Relaxed structures from a DFT study of SiBr2I adsorbed on Si-terminated tetragonal WSi2(112)

They can include metastable forms and reference structures, such as a clean host or a free molecule. Learned potentials proposed many of the starting structures, and made any amorphous part.

A slab (Br2ISi61W24), relaxed in rev-vdW-DF2 with the first 48 atoms held:
88
Lattice="12.8777 0 0 -3.2607 9.6582 0 0 0 25" pbc="T T F"
Si 3.079 3.092 6
Si 9.518 3.092 6
Si -0.154 6.311 6
Si 6.285 6.311 6
Si 3.051 9.531 6
Si 9.49 9.531 6
Si 5.51 2.3 6.67
Si 11.949 2.3 6.67
Si 2.276 5.519 6.67
Si 8.715 5.519 6.67
Si -0.957 8.739 6.67
Si 5.482 8.739 6.67
W 1.479 1.485 7.322
W 7.918 1.485 7.322
W 4.685 4.705 7.322
W 11.124 4.705 7.322
W 1.451 7.924 7.322
W 7.89 7.924 7.322
Si 3.887 0.671 7.973
Si 10.326 0.671 7.973
Si 0.654 3.89 7.973
Si 7.093 3.89 7.973
Si 3.86 7.109 7.973
Si 10.299 7.109 7.973
Si 3.085 3.098 8.643
Si 9.524 3.098 8.643
Si -0.148 6.317 8.643
Si 6.29 6.317 8.643
Si 3.057 9.537 8.643
Si 9.496 9.537 8.643
W 5.493 2.283 9.294
W 11.932 2.283 9.294
W 2.26 5.503 9.294
W 8.699 5.503 9.294
W -0.973 8.722 9.294
W 5.465 8.722 9.294
Si 1.462 1.468 9.946
Si 7.901 1.468 9.946
Si 4.668 4.688 9.946
Si 11.107 4.688 9.946
Si 1.435 7.907 9.946
Si 7.874 7.907 9.946
Si 3.893 0.676 10.616
Si 10.332 0.676 10.616
Si 0.66 3.896 10.616
Si 7.099 3.896 10.616
Si 3.866 7.115 10.616
Si 10.304 7.115 10.616
W 3.087 3.068 11.286
W 9.514 3.081 11.271
W -0.156 6.316 11.268
W 6.279 6.307 11.277
W 3.033 9.532 11.312
W 9.485 9.525 11.278
Si 5.494 2.32 11.869
Si 11.944 2.291 11.877
Si 2.284 5.504 11.887
Si 8.712 5.523 11.872
Si 5.476 8.724 11.891
Si -0.988 8.752 11.85
Si 7.958 1.46 12.668
Si 11.095 4.65 12.738
Si 1.448 7.877 12.727
Si 7.879 7.885 12.749
Si 1.449 1.448 12.785
Si 4.693 4.676 12.766
W 10.354 0.701 13.184
W 0.685 3.913 13.163
W 7.15 3.929 13.168
W 3.89 7.132 13.19
W 10.32 7.13 13.176
W 3.905 0.72 13.307
Si 9.535 3.037 13.898
Si 3.079 3.115 13.859
Si -0.157 6.18 13.853
Si 6.296 6.239 13.902
Si 3.055 9.423 13.918
Si 9.494 9.475 13.909
Si -0.659 8.43 14.33
Si 6.025 2.092 14.36
Si -0.71 2.201 14.388
Si 2.467 5.444 14.427
Si 8.956 5.406 14.367
Si 5.783 8.582 14.399
Si 3.617 0.96 15.756
Br 5.504 1.923 16.934
Br 1.958 2.021 16.895
I 0.076 8.267 17.022

A slab (Br2ISi61W24), relaxed in rev-vdW-DF2 with the first 48 atoms held:
88
Lattice="12.8777 0 0 -3.2607 9.6582 0 0 0 25" pbc="T T F"
Si 3.079 3.092 6
Si 9.518 3.092 6
Si -0.154 6.311 6
Si 6.285 6.311 6
Si 3.051 9.531 6
Si 9.49 9.531 6
Si 5.51 2.3 6.67
Si 11.949 2.3 6.67
Si 2.276 5.519 6.67
Si 8.715 5.519 6.67
Si -0.957 8.739 6.67
Si 5.482 8.739 6.67
W 1.479 1.485 7.322
W 7.918 1.485 7.322
W 4.685 4.705 7.322
W 11.124 4.705 7.322
W 1.451 7.924 7.322
W 7.89 7.924 7.322
Si 3.887 0.671 7.973
Si 10.326 0.671 7.973
Si 0.654 3.89 7.973
Si 7.093 3.89 7.973
Si 3.86 7.109 7.973
Si 10.299 7.109 7.973
Si 3.085 3.098 8.643
Si 9.524 3.098 8.643
Si -0.148 6.317 8.643
Si 6.29 6.317 8.643
Si 3.057 9.537 8.643
Si 9.496 9.537 8.643
W 5.493 2.283 9.294
W 11.932 2.283 9.294
W 2.26 5.503 9.294
W 8.699 5.503 9.294
W -0.973 8.722 9.294
W 5.465 8.722 9.294
Si 1.462 1.468 9.946
Si 7.901 1.468 9.946
Si 4.668 4.688 9.946
Si 11.107 4.688 9.946
Si 1.435 7.907 9.946
Si 7.874 7.907 9.946
Si 3.893 0.676 10.616
Si 10.332 0.676 10.616
Si 0.66 3.896 10.616
Si 7.099 3.896 10.616
Si 3.866 7.115 10.616
Si 10.304 7.115 10.616
W 3.086 3.086 11.264
W 9.515 3.089 11.274
W -0.16 6.314 11.27
W 6.284 6.309 11.272
W 3.047 9.528 11.273
W 9.491 9.53 11.277
Si 5.5 2.3 11.88
Si 11.945 2.3 11.866
Si 2.278 5.519 11.874
Si 8.71 5.517 11.876
Si -0.964 8.737 11.878
Si 5.471 8.737 11.876
Si 1.464 1.466 12.768
Si 7.902 1.453 12.762
Si 4.67 4.671 12.765
Si 11.116 4.669 12.771
Si 1.435 7.889 12.755
Si 7.878 7.89 12.756
W 3.911 0.699 13.18
W 10.349 0.699 13.169
W 0.685 3.917 13.151
W 7.125 3.921 13.182
W 3.887 7.139 13.185
W 10.329 7.143 13.185
Si 3.076 3.046 13.889
Si 9.538 3.032 13.893
Si -0.15 6.247 13.896
Si 6.29 6.261 13.89
Si 3.055 9.483 13.89
Si 9.477 9.491 13.892
Si -0.715 2.191 14.435
Si 5.715 2.204 14.379
Si 2.426 5.441 14.363
Si 8.942 5.411 14.37
Si -0.754 8.641 14.377
Si 5.711 8.642 14.367
Si -0.669 2.301 16.776
Br 1.482 2.221 17.433
I 11.241 4.48 17.475
Br 11.12 0.637 17.81

A slab (Br2ISi61W24), relaxed in rev-vdW-DF2 with the first 48 atoms held:
88
Lattice="12.8777 0 0 -3.2607 9.6582 0 0 0 25" pbc="T T F"
Si 3.079 3.092 6
Si 9.518 3.092 6
Si -0.154 6.311 6
Si 6.285 6.311 6
Si 3.051 9.531 6
Si 9.49 9.531 6
Si 5.51 2.3 6.67
Si 11.949 2.3 6.67
Si 2.276 5.519 6.67
Si 8.715 5.519 6.67
Si -0.957 8.739 6.67
Si 5.482 8.739 6.67
W 1.479 1.485 7.322
W 7.918 1.485 7.322
W 4.685 4.705 7.322
W 11.124 4.705 7.322
W 1.451 7.924 7.322
W 7.89 7.924 7.322
Si 3.887 0.671 7.973
Si 10.326 0.671 7.973
Si 0.654 3.89 7.973
Si 7.093 3.89 7.973
Si 3.86 7.109 7.973
Si 10.299 7.109 7.973
Si 3.085 3.098 8.643
Si 9.524 3.098 8.643
Si -0.148 6.317 8.643
Si 6.29 6.317 8.643
Si 3.057 9.537 8.643
Si 9.496 9.537 8.643
W 5.493 2.283 9.294
W 11.932 2.283 9.294
W 2.26 5.503 9.294
W 8.699 5.503 9.294
W -0.973 8.722 9.294
W 5.465 8.722 9.294
Si 1.462 1.468 9.946
Si 7.901 1.468 9.946
Si 4.668 4.688 9.946
Si 11.107 4.688 9.946
Si 1.435 7.907 9.946
Si 7.874 7.907 9.946
Si 3.893 0.676 10.616
Si 10.332 0.676 10.616
Si 0.66 3.896 10.616
Si 7.099 3.896 10.616
Si 3.866 7.115 10.616
Si 10.304 7.115 10.616
W 3.086 3.086 11.264
W 9.516 3.089 11.274
W -0.16 6.314 11.27
W 6.284 6.309 11.272
W 3.047 9.528 11.272
W 9.491 9.53 11.277
Si 5.5 2.3 11.88
Si 11.945 2.3 11.866
Si 2.278 5.519 11.874
Si 8.71 5.517 11.876
Si -0.964 8.737 11.878
Si 5.471 8.736 11.876
Si 1.465 1.466 12.769
Si 7.902 1.453 12.762
Si 4.67 4.671 12.765
Si 11.116 4.67 12.772
Si 1.435 7.889 12.755
Si 7.878 7.89 12.757
W 3.911 0.699 13.18
W 10.349 0.698 13.169
W 0.685 3.917 13.151
W 7.125 3.921 13.181
W 3.887 7.14 13.185
W 10.329 7.143 13.185
Si 3.077 3.047 13.889
Si 9.538 3.032 13.893
Si -0.15 6.248 13.896
Si 6.29 6.262 13.89
Si 3.055 9.483 13.889
Si 9.477 9.492 13.891
Si -0.717 2.193 14.435
Si 5.713 2.206 14.38
Si 2.424 5.442 14.364
Si 8.94 5.412 14.371
Si -0.755 8.642 14.377
Si 5.709 8.643 14.367
Si -0.667 2.316 16.776
Br 1.484 2.201 17.43
I 11.284 4.515 17.465
Br 11.094 0.677 17.82

A slab (Br2ISi61W24), relaxed in rev-vdW-DF2 with the first 48 atoms held:
88
Lattice="12.8777 0 0 -3.2607 9.6582 0 0 0 25" pbc="T T F"
Si 3.079 3.092 6
Si 9.518 3.092 6
Si -0.154 6.311 6
Si 6.285 6.311 6
Si 3.051 9.531 6
Si 9.49 9.531 6
Si 5.51 2.3 6.67
Si 11.949 2.3 6.67
Si 2.276 5.519 6.67
Si 8.715 5.519 6.67
Si -0.957 8.739 6.67
Si 5.482 8.739 6.67
W 1.479 1.485 7.322
W 7.918 1.485 7.322
W 4.685 4.705 7.322
W 11.124 4.705 7.322
W 1.451 7.924 7.322
W 7.89 7.924 7.322
Si 3.887 0.671 7.973
Si 10.326 0.671 7.973
Si 0.654 3.89 7.973
Si 7.093 3.89 7.973
Si 3.86 7.109 7.973
Si 10.299 7.109 7.973
Si 3.085 3.098 8.643
Si 9.524 3.098 8.643
Si -0.148 6.317 8.643
Si 6.29 6.317 8.643
Si 3.057 9.537 8.643
Si 9.496 9.537 8.643
W 5.493 2.283 9.294
W 11.932 2.283 9.294
W 2.26 5.503 9.294
W 8.699 5.503 9.294
W -0.973 8.722 9.294
W 5.465 8.722 9.294
Si 1.462 1.468 9.946
Si 7.901 1.468 9.946
Si 4.668 4.688 9.946
Si 11.107 4.688 9.946
Si 1.435 7.907 9.946
Si 7.874 7.907 9.946
Si 3.893 0.676 10.616
Si 10.332 0.676 10.616
Si 0.66 3.896 10.616
Si 7.099 3.896 10.616
Si 3.866 7.115 10.616
Si 10.304 7.115 10.616
W 3.073 3.095 11.269
W 9.517 3.089 11.272
W -0.154 6.31 11.278
W 6.281 6.309 11.272
W 3.058 9.525 11.264
W 9.488 9.529 11.275
Si 5.511 2.3 11.874
Si 11.943 2.298 11.877
Si 2.269 5.517 11.877
Si 8.704 5.517 11.876
Si -0.96 8.739 11.866
Si 5.474 8.738 11.88
Si 1.47 1.451 12.771
Si 7.902 1.452 12.764
Si 4.668 4.671 12.757
Si 11.11 4.672 12.759
Si 1.436 7.905 12.77
Si 7.873 7.893 12.765
W 3.917 0.697 13.15
W 10.357 0.701 13.181
W 0.684 3.923 13.187
W 7.12 3.92 13.185
W 3.884 7.138 13.177
W 10.321 7.137 13.169
Si 3.084 3.031 13.893
Si 9.522 3.045 13.889
Si -0.167 6.278 13.892
Si 6.288 6.268 13.889
Si 3.045 9.484 13.894
Si 9.507 9.474 13.894
Si -0.723 2.205 14.373
Si 5.655 2.224 14.363
Si 2.47 5.431 14.375
Si 8.934 5.43 14.368
Si -0.758 8.643 14.434
Si 5.667 8.657 14.382
Si -0.695 8.763 16.775
Br 1.784 1.113 17.421
I 1.684 8.571 17.457
Br -1.867 7.17 17.828
